Relaxed crystal structures

CsMgH3 (Pmmn), relaxed in r2SCAN:
{"group": "Pmmn", "origin": 2, "cell": {"a": 6.112, "b": 9.944, "c": 8.545}, "sites": [["Cs", "2a", 0.25, 0.25, 0.1801], ["Cs", "4e", 0.25, 0.0261, 0.6619], ["Mg", "2b", 0.25, 0.75, 0.3631], ["Mg", "4e", 0.25, 0.6103, 0.0724], ["H", "2b", 0.25, 0.75, 0.9053], ["H", "4c", 0, 0, 0], ["H", "4e", 0.25, 0.5522, 0.2916], ["H", "4f", 0.5162, 0.25, 0.497], ["H", "4f", 0.5497, 0.25, 0.8342]]}

CsBH4 (F-43m), relaxed in r2SCAN:
{"group": "F-43m", "cell": {"a": 7.336}, "sites": [["Cs", "4a", 0, 0, 0], ["B", "4b", 0.5, 0.5, 0.5], ["H", "16e", 0.5965, 0.5965, 0.5965]]}

CsGaH4 (Pnma), relaxed in r2SCAN:
{"group": "Pnma", "cell": {"a": 10.014, "b": 5.878, "c": 7.886}, "sites": [["Cs", "4c", 0.1868, 0.25, 0.163], ["Ga", "4c", 0.5568, 0.25, 0.8016], ["H", "4c", 0.4099, 0.25, 0.8756], ["H", "4c", 0.6682, 0.25, 0.9444], ["H", "8d", 0.5775, 0.0315, 0.685]]}

CsGaH4 (Pnma), relaxed in PBEsol:
{"group": "Pnma", "cell": {"a": 9.828, "b": 5.771, "c": 7.753}, "sites": [["Cs", "4c", 0.1868, 0.25, 0.1628], ["Ga", "4c", 0.5571, 0.25, 0.8013], ["H", "4c", 0.4064, 0.25, 0.8764], ["H", "4c", 0.6715, 0.25, 0.9469], ["H", "8d", 0.5783, 0.0265, 0.6817]]}

CsReH7 (P4/mmm), relaxed in r2SCAN:
{"group": "P4/mmm", "cell": {"a": 5.502, "c": 8.212}, "sites": [["Cs", "1c", 0.5, 0.5, 0], ["Cs", "1d", 0.5, 0.5, 0.5], ["Re", "2g", 0, 0, 0.157], ["H", "2g", 0, 0, 0.3586], ["H", "8r", 0.1925, 0.1925, 0.2461], ["H", "4l", 0.2457, 0, 0]]}

Cs2CoH7 (Imm2), relaxed in r2SCAN:
{"group": "Imm2", "cell": {"a": 6.145, "b": 9.476, "c": 6.075}, "sites": [["Cs", "4d", 0, 0.2534, 0.53], ["Co", "2a", 0, 0, 0.0305], ["H", "4d", 0, 0.1624, 0.0276], ["H", "2a", 0, 0, 0.2689], ["H", "4c", 0.2149, 0, 0.1404], ["H", "4c", 0.1565, 0, 0.8407]]}

CsTcH8 (C2/m), relaxed in r2SCAN:
{"group": "C2/m", "cell": {"a": 14.112, "b": 5.744, "c": 9.034, "beta": 128.94}, "sites": [["Cs", "4i", 0.2385, 0, 0.2222], ["Tc", "4i", 0.4844, 0, 0.8193], ["H", "4g", 0, 0.3066, 0], ["H", "4i", 0.3448, 0, 0.7527], ["H", "4i", 0.3612, 0, 0.0183], ["H", "4i", 0.4954, 0, 0.3393], ["H", "8j", 0.0428, 0.2693, 0.8005], ["H", "8j", 0.1139, 0.3301, 0.3583]]}

CsReH8 (C2/m), relaxed in r2SCAN:
{"group": "C2/m", "cell": {"a": 14.112, "b": 5.704, "c": 9.098, "beta": 128.91}, "sites": [["Cs", "4i", 0.2431, 0, 0.2265], ["Re", "4i", 0.4818, 0, 0.8172], ["H", "4g", 0, 0.3066, 0], ["H", "4i", 0.343, 0, 0.7586], ["H", "4i", 0.3629, 0, 0.0205], ["H", "4i", 0.4945, 0, 0.3391], ["H", "8j", 0.0404, 0.2587, 0.8054], ["H", "8j", 0.1178, 0.3282, 0.3629]]}

CsTcH8 (P2/m), relaxed in r2SCAN:
{"group": "P2/m", "cell": {"a": 6.924, "b": 5.108, "c": 7.084, "beta": 100.84}, "sites": [["Cs", "2n", 0.2824, 0.5, 0.7355], ["Tc", "2m", 0.1613, 0, 0.175], ["H", "2i", 0, 0.2164, 0], ["H", "2m", 0.9521, 0, 0.2572], ["H", "2m", 0.2973, 0, 1.0009], ["H", "2m", 0.3781, 0, 0.3144], ["H", "4o", 0.293, 0.2626, 0.1789], ["H", "4o", 0.1583, 0.1851, 0.3618]]}

CsTcH8 (C2/m), relaxed in r2SCAN:
{"group": "C2/m", "cell": {"a": 11.298, "b": 10.259, "c": 6.195, "beta": 121.86}, "sites": [["Cs", "4g", 0, 0.235, 0], ["Tc", "4i", 0.1563, 0, 0.6536], ["H", "4h", 0, 0.1087, 0.5], ["H", "4i", 0.1081, 0, 0.8645], ["H", "4i", 0.127, 0, 0.3579], ["H", "4i", 0.3184, 0, 0.7306], ["H", "8j", 0.215, 0.1293, 0.5896], ["H", "8j", 0.2478, 0.0921, 0.9034]]}

CsTcH8 (P-62m), relaxed in r2SCAN:
{"group": "P-62m", "cell": {"a": 8.462, "c": 5.908}, "sites": [["Cs", "3f", 0.3976, 0, 0], ["Tc", "3g", 0.766, 0, 0.5], ["H", "3g", 0.1914, 0, 0.5], ["H", "3g", 0.5762, 0, 0.5], ["H", "6i", 0.8273, 0, 0.2323], ["H", "12l", 0.1559, 0.7569, 0.3453]]}

CsTcH8 (Cc), relaxed in r2SCAN:
{"group": "Cc", "cell": {"a": 8.428, "b": 13.328, "c": 5.061, "beta": 126.3}, "sites": [["Cs", "4a", 0, 0.137, 0], ["Tc", "4a", 0.0081, 0.4075, 0.5071], ["H", "4a", 0.0514, 0.4823, 0.2506], ["H", "4a", 0.1305, 0.3412, 0.8407], ["H", "4a", 0.1319, 0.3235, 0.4642], ["H", "4a", 0.25, 0.4309, 0.74], ["H", "4a", 0.2712, 0.0517, 0.7655], ["H", "4a", 0.3899, 0.142, 0.6452], ["H", "4a", 0.3975, 0.1135, 0.1754], ["H", "4a", 0.411, 0.2018, 0.9538]]}

CsTcH8 (R3m), relaxed in r2SCAN:
{"group": "R3m", "cell": {"a": 13.632, "c": 7.65}, "sites": [["Cs", "9b", 0.1906, 0.8094, 0.16], ["Tc", "9b", 0.9176, 0.0824, -0.0063], ["H", "9b", 0.0686, 0.9314, -0.005], ["H", "9b", 0.8501, 0.1499, -0.0399], ["H", "9b", 0.9408, 0.0592, 0.198], ["H", "9b", 0.9403, 0.0597, 0.7883], ["H", "18c", 0.2348, 0.0398, 0.1182], ["H", "18c", 0.215, 0.0177, 0.8736]]}

CsTcH8 (P21), relaxed in r2SCAN:
{"group": "P2_1", "cell": {"a": 7.837, "b": 5.254, "c": 7.688, "beta": 117.81}, "sites": [["Cs", "2a", 0.636, 0.5, 0.3167], ["Tc", "2a", 0.1727, -0.0107, 0.0985], ["H", "2a", -0.0282, 0.2034, -0.0092], ["H", "2a", 0.0725, 0.9767, 0.2478], ["H", "2a", 0.1026, -0.0121, 0.8609], ["H", "2a", 0.236, 0.2289, 0.2536], ["H", "2a", 0.2991, 0.7958, 1.0344], ["H", "2a", 0.2695, 0.2162, 0.0258], ["H", "2a", 0.2685, 0.7667, 0.2671], ["H", "2a", 0.4014, 0.0187, 0.2394]]}
